Relaxed structures from a DFT study of an adlayer of OH on Si-terminated TaSi2(10-12)

They can include metastable forms and reference structures, such as a clean host or a free molecule. Learned potentials proposed many of the starting structures, and made any amorphous part.

A slab (H27O27Si60Ta27), relaxed in rev-vdW-DF2 with the first 45 atoms held:
141
Lattice="14.3049 0 0 -4.6427 10.6756 0 0 0 25" pbc="T T F"
Si 10.787 1.638 6
Si 6.519 2.264 6.038
Si -0.298 5.197 6
Si 9.74 5.822 6.038
Si 2.923 8.755 6
Si -1.344 9.381 6.038
Si 13.721 0.529 6.488
Si 2.636 4.087 6.488
Si 5.857 7.646 6.488
Ta 8.317 0.564 6.88
Si 4.068 1.101 6.86
Ta 11.538 4.123 6.88
Si 7.289 4.66 6.86
Ta 0.454 7.681 6.88
Si 10.509 8.218 6.86
Ta 0.257 3.004 7.31
Ta 3.478 6.563 7.31
Ta 6.698 10.121 7.31
Ta 1.67 0.107 7.74
Ta 4.891 3.665 7.74
Ta 8.112 7.224 7.74
Si 9.069 3.049 7.759
Si -2.015 6.607 7.759
Si 1.205 10.166 7.759
Si 12.182 1.921 8.132
Si 1.098 5.48 8.132
Si 4.319 9.038 8.132
Si 6.761 2.045 8.581
Si 2.493 2.671 8.62
Si 9.981 5.604 8.581
Si 5.714 6.229 8.62
Si -1.103 9.162 8.581
Si 8.935 9.788 8.62
Si 9.695 0.936 9.069
Si -1.389 4.494 9.069
Si 1.831 8.053 9.069
Si 0.042 1.508 9.442
Si 3.263 5.067 9.442
Si 6.483 8.625 9.442
Ta 4.291 0.971 9.461
Ta 7.512 4.53 9.461
Ta 10.733 8.088 9.461
Ta 10.536 3.411 9.891
Ta -0.548 6.97 9.891
Ta 2.672 10.528 9.891
Ta 0.842 4.03 10.213
Ta 11.923 0.489 10.282
Ta 4.047 7.619 10.262
Si 5.062 3.403 10.378
Si 8.302 6.973 10.355
Si -2.774 10.534 10.401
Si 8.173 2.369 10.692
Si 11.389 5.891 10.769
Si 0.258 9.449 10.817
Si 4.92 10.144 11.091
Si 12.8 3.013 11.188
Si 6.028 6.008 11.199
Si 1.662 6.526 11.222
Si 9.237 9.587 11.206
Si 2.788 2.474 11.281
Si 5.715 1.325 11.714
Si 8.892 4.889 11.683
Si -2.197 8.411 11.738
Si 10.315 1.85 11.942
Si 2.344 8.846 11.929
Ta 3.521 4.968 12.029
Ta 6.737 8.547 11.985
Ta 0.288 1.392 12.073
Si -0.784 5.383 12.083
Ta 9.806 7.357 12.437
Ta 3.469 0.254 12.504
Ta 6.665 3.785 12.456
Si 1.238 3.877 12.691
Si 4.631 7.274 12.681
Ta 8.104 0.927 12.779
Ta 11.131 4.245 12.769
Si 12.44 0.217 12.853
Ta -0.009 7.795 12.915
O 2.732 9.688 13.419
O 1.456 0.242 13.719
O 4.619 3.845 13.655
O 7.765 7.433 13.66
Si 5.486 10.096 13.718
Si 7.093 5.82 14.148
Si -4.009 9.372 14.073
Si 3.934 2.252 14.221
H 2.871 9.083 14.199
Si 2.642 6.093 14.269
O 11.421 0.545 14.401
Si -0.437 2.58 14.369
O 12.217 3.097 14.448
H 4.689 4.453 14.441
O 0.969 6.398 14.426
H 7.925 8.091 14.4
H 1.648 0.865 14.495
H 11.258 1.514 14.542
Si 8.066 3.073 14.514
Si 11.682 6.005 14.496
O 9.679 3.692 14.625
H 0.451 5.578 14.637
O -1.461 7.22 14.6
O 10.248 6.898 14.7
O 0.585 8.768 14.766
O 8.297 1.389 14.934
Si 0.072 10.359 14.872
O 5.659 6.078 15.044
H -1.855 8.039 15.035
O 8.877 9.532 14.987
O 2.427 2.277 15.067
H 9.439 6.422 15.136
O 3.011 7.588 15.077
H 12.094 3.696 15.239
H 3.95 7.865 15.206
O 5.11 9.345 15.224
H 7.418 0.913 15.258
H 1.247 8.334 15.349
O 0.107 3.922 15.35
H 8.769 10.404 15.446
H 1.078 3.863 15.501
H 9.96 4.013 15.504
O -2.974 9.148 15.477
O -0.356 1.413 15.633
O 2.926 5.015 15.557
O 8.117 5.947 15.56
O 6.145 0.282 15.652
O 4.794 2.477 15.704
H 5.621 3.004 15.7
H 5.855 6.467 15.917
H 4.873 10.01 15.898
H 2.654 2.308 16.018
O 11.784 5.229 16.05
O 7.468 3.474 16.12
H 7.99 5.149 16.126
H -3.488 8.621 16.114
H -1.765 10.105 16.123
H 5.755 1.031 16.167
O -0.865 10.484 16.25
H 3.125 5.49 16.382
H -0.214 1.832 16.5
H -1.655 5.314 16.489
H 7.758 2.833 16.796

A slab (H27O27Si60Ta27), relaxed in rev-vdW-DF2 with the first 45 atoms held:
141
Lattice="14.3049 0 0 -4.6427 10.6756 0 0 0 25" pbc="T T F"
Si 10.787 1.638 6
Si 6.519 2.264 6.038
Si -0.298 5.197 6
Si 9.74 5.822 6.038
Si 2.923 8.755 6
Si -1.344 9.381 6.038
Si 13.721 0.529 6.488
Si 2.636 4.087 6.488
Si 5.857 7.646 6.488
Ta 8.317 0.564 6.88
Si 4.068 1.101 6.86
Ta 11.538 4.123 6.88
Si 7.289 4.66 6.86
Ta 0.454 7.681 6.88
Si 10.509 8.218 6.86
Ta 0.257 3.004 7.31
Ta 3.478 6.563 7.31
Ta 6.698 10.121 7.31
Ta 1.67 0.107 7.74
Ta 4.891 3.665 7.74
Ta 8.112 7.224 7.74
Si 9.069 3.049 7.759
Si -2.015 6.607 7.759
Si 1.205 10.166 7.759
Si 12.182 1.921 8.132
Si 1.098 5.48 8.132
Si 4.319 9.038 8.132
Si 6.761 2.045 8.581
Si 2.493 2.671 8.62
Si 9.981 5.604 8.581
Si 5.714 6.229 8.62
Si -1.103 9.162 8.581
Si 8.935 9.788 8.62
Si 9.695 0.936 9.069
Si -1.389 4.494 9.069
Si 1.831 8.053 9.069
Si 0.042 1.508 9.442
Si 3.263 5.067 9.442
Si 6.483 8.625 9.442
Ta 4.291 0.971 9.461
Ta 7.512 4.53 9.461
Ta 10.733 8.088 9.461
Ta 10.536 3.411 9.891
Ta -0.548 6.97 9.891
Ta 2.672 10.528 9.891
Ta 0.843 4.036 10.215
Ta 11.905 0.51 10.294
Si 8.325 6.983 10.333
Ta 4.078 7.599 10.319
Si 5.042 3.415 10.367
Si -2.799 10.537 10.381
Si 8.164 2.334 10.75
Si 11.389 5.885 10.738
Si 0.247 9.45 10.773
Si 6.095 5.997 11.073
Si 4.904 10.178 11.144
Si 12.771 3.039 11.191
Si 1.691 6.55 11.242
Si 9.232 9.609 11.206
Si 2.757 2.468 11.286
Si 5.712 1.327 11.681
Si 8.872 4.867 11.679
Si -2.198 8.408 11.728
Si 2.341 8.826 11.86
Si 10.26 1.92 12.012
Ta 6.774 8.59 11.952
Ta 0.247 1.412 12.061
Ta 3.495 4.949 12.064
Si -0.788 5.413 12.087
Ta 6.617 3.807 12.432
Ta 9.803 7.362 12.43
Ta 3.442 0.227 12.456
Si 1.166 3.902 12.707
Ta 11.109 4.34 12.789
Si 12.411 0.224 12.862
Ta 7.976 0.877 12.922
Si 5.001 6.972 12.899
Ta 0.004 7.837 12.893
O 3.045 9.372 13.361
O 7.879 7.512 13.537
O 4.594 3.747 13.629
O 1.426 0.292 13.655
Si 5.402 10.009 13.709
Si 3.901 2.195 14.132
H 2.445 9.174 14.136
Si -3.953 9.388 14.074
Si 6.772 5.902 14.254
H 8.008 8.149 14.289
O 11.344 0.447 14.39
H 1.592 0.891 14.444
Si -0.537 2.64 14.357
Si 2.603 5.926 14.373
O 12.088 3.086 14.452
Si 8.151 3.308 14.494
H 4.872 4.341 14.456
Si -2.584 6.112 14.533
O 0.96 6.44 14.465
H 11.092 1.379 14.611
O 9.648 4.175 14.559
H 0.358 5.667 14.597
O -1.418 7.351 14.611
Si 0.259 10.39 14.587
O 6.469 0.54 14.673
O 10.249 6.985 14.721
O 0.96 8.82 14.656
O 8.862 1.724 14.853
O 2.417 2.326 14.928
H -1.849 8.199 15.02
O 8.965 9.582 15.014
H 9.413 6.596 15.133
H 6.234 1.371 15.173
H 3.849 7.864 15.208
O 4.927 9.357 15.238
H 11.965 3.658 15.251
O -0.133 3.991 15.403
O 3.317 7.062 15.434
O -2.821 9.276 15.389
H 8.878 10.486 15.419
H 2.411 3.115 15.525
H 10.002 4.256 15.47
O 5.529 5.174 15.474
H 0.884 8.283 15.471
H 8.46 1.297 15.635
O -0.385 1.46 15.601
O 4.857 2.269 15.601
H 0.816 4.111 15.631
O 7.798 6.344 15.596
O 2.517 4.773 15.713
H 4.879 5.863 15.751
H 5.667 9.323 15.871
H 4.889 3.159 15.999
O 7.621 3.474 16.102
O 11.792 5.38 16.091
H 6.767 3.943 16.175
H -3.272 8.912 16.171
O -0.229 10.331 16.185
H -1.595 5.143 16.336
H 7.687 5.737 16.35
H 4.059 0.496 16.516
H -0.224 1.861 16.473
H 2.659 5.267 16.542

A slab (H27O27Si60Ta27), relaxed in rev-vdW-DF2 with the first 45 atoms held:
141
Lattice="14.3049 0 0 -4.6427 10.6756 0 0 0 25" pbc="T T F"
Si 10.787 1.638 6
Si 6.519 2.264 6.038
Si -0.298 5.197 6
Si 9.74 5.822 6.038
Si 2.923 8.755 6
Si -1.344 9.381 6.038
Si 13.721 0.529 6.488
Si 2.636 4.087 6.488
Si 5.857 7.646 6.488
Ta 8.317 0.564 6.88
Si 4.068 1.101 6.86
Ta 11.538 4.123 6.88
Si 7.289 4.66 6.86
Ta 0.454 7.681 6.88
Si 10.509 8.218 6.86
Ta 0.257 3.004 7.31
Ta 3.478 6.563 7.31
Ta 6.698 10.121 7.31
Ta 1.67 0.107 7.74
Ta 4.891 3.665 7.74
Ta 8.112 7.224 7.74
Si 9.069 3.049 7.759
Si -2.015 6.607 7.759
Si 1.205 10.166 7.759
Si 12.182 1.921 8.132
Si 1.098 5.48 8.132
Si 4.319 9.038 8.132
Si 6.761 2.045 8.581
Si 2.493 2.671 8.62
Si 9.981 5.604 8.581
Si 5.714 6.229 8.62
Si -1.103 9.162 8.581
Si 8.935 9.788 8.62
Si 9.695 0.936 9.069
Si -1.389 4.494 9.069
Si 1.831 8.053 9.069
Si 0.042 1.508 9.442
Si 3.263 5.067 9.442
Si 6.483 8.625 9.442
Ta 4.291 0.971 9.461
Ta 7.512 4.53 9.461
Ta 10.733 8.088 9.461
Ta 10.536 3.411 9.891
Ta -0.548 6.97 9.891
Ta 2.672 10.528 9.891
Ta 0.843 4.023 10.213
Ta 4.061 7.606 10.243
Ta 11.914 0.506 10.296
Si 5.057 3.412 10.379
Si 8.307 6.978 10.352
Si -2.791 10.54 10.384
Si 8.172 2.326 10.748
Si 11.395 5.891 10.749
Si 0.252 9.457 10.786
Si 4.917 10.174 11.119
Si 12.787 3.022 11.186
Si 6.047 6.004 11.183
Si 1.669 6.515 11.22
Si 9.228 9.587 11.204
Si 2.773 2.495 11.301
Si 5.721 1.318 11.681
Si 8.902 4.883 11.673
Si -2.195 8.416 11.724
Si 2.358 8.796 11.835
Si 10.271 1.897 12.011
Ta 6.736 8.551 11.978
Ta 0.271 1.393 12.053
Ta 3.523 4.971 12.059
Si -0.778 5.398 12.088
Ta 6.673 3.794 12.441
Ta 9.828 7.356 12.432
Ta 3.445 0.262 12.466
Si 1.185 3.932 12.711
Si 4.664 7.254 12.668
Ta 11.143 4.304 12.778
Si 12.448 0.192 12.862
Ta 8.016 0.853 12.915
Ta 0.009 7.822 12.876
O 3.026 9.384 13.34
O 1.441 0.28 13.666
O 4.66 3.818 13.662
O 7.776 7.445 13.663
Si 5.481 10.037 13.713
H 2.44 9.146 14.11
Si -3.929 9.363 14.087
Si 3.929 2.253 14.209
Si 7.128 5.829 14.156
O 11.451 0.549 14.437
Si -0.4 2.665 14.377
H 4.827 4.418 14.443
Si 2.647 6.035 14.37
O 0.975 6.449 14.437
H 7.948 8.096 14.406
H 1.592 0.855 14.471
H 11.484 1.551 14.516
O 12.2 3.076 14.451
Si 8.169 3.193 14.466
H 0.405 5.65 14.539
Si -2.538 6.083 14.502
O 6.447 0.574 14.613
O 9.73 3.945 14.595
O -1.391 7.326 14.589
O 0.85 8.85 14.636
Si 0.236 10.451 14.613
O 10.309 6.96 14.708
H 9.703 1.528 15.036
O 8.731 1.593 15.014
O 2.42 2.369 14.959
O 5.659 5.949 15.013
H -1.821 8.17 15.002
O 8.993 9.517 15.052
H 12.037 3.652 15.243
H 9.51 6.518 15.171
H 3.953 7.847 15.191
O 5.252 9.229 15.221
O 3.109 7.362 15.321
H 0.919 8.286 15.434
O -2.77 9.264 15.384
H 8.863 10.422 15.435
H 6.873 0.546 15.493
O -0.039 3.99 15.465
H 9.988 4.313 15.464
O -0.288 1.449 15.593
H 2.488 3.088 15.63
O 8.121 6.017 15.585
O 4.731 2.432 15.718
H 5.668 2.721 15.725
H 0.91 4.158 15.66
O 2.676 4.884 15.681
H 5.701 6.448 15.85
O 7.451 3.474 16.037
H 5.294 9.813 15.999
O 11.836 5.339 16.063
H 7.958 5.25 16.177
H -3.203 8.921 16.185
O -0.13 10.468 16.248
H -1.549 5.13 16.328
H 4.351 0.711 16.541
H -0.052 1.825 16.459
H 2.937 5.357 16.492
H 7.796 2.846 16.699
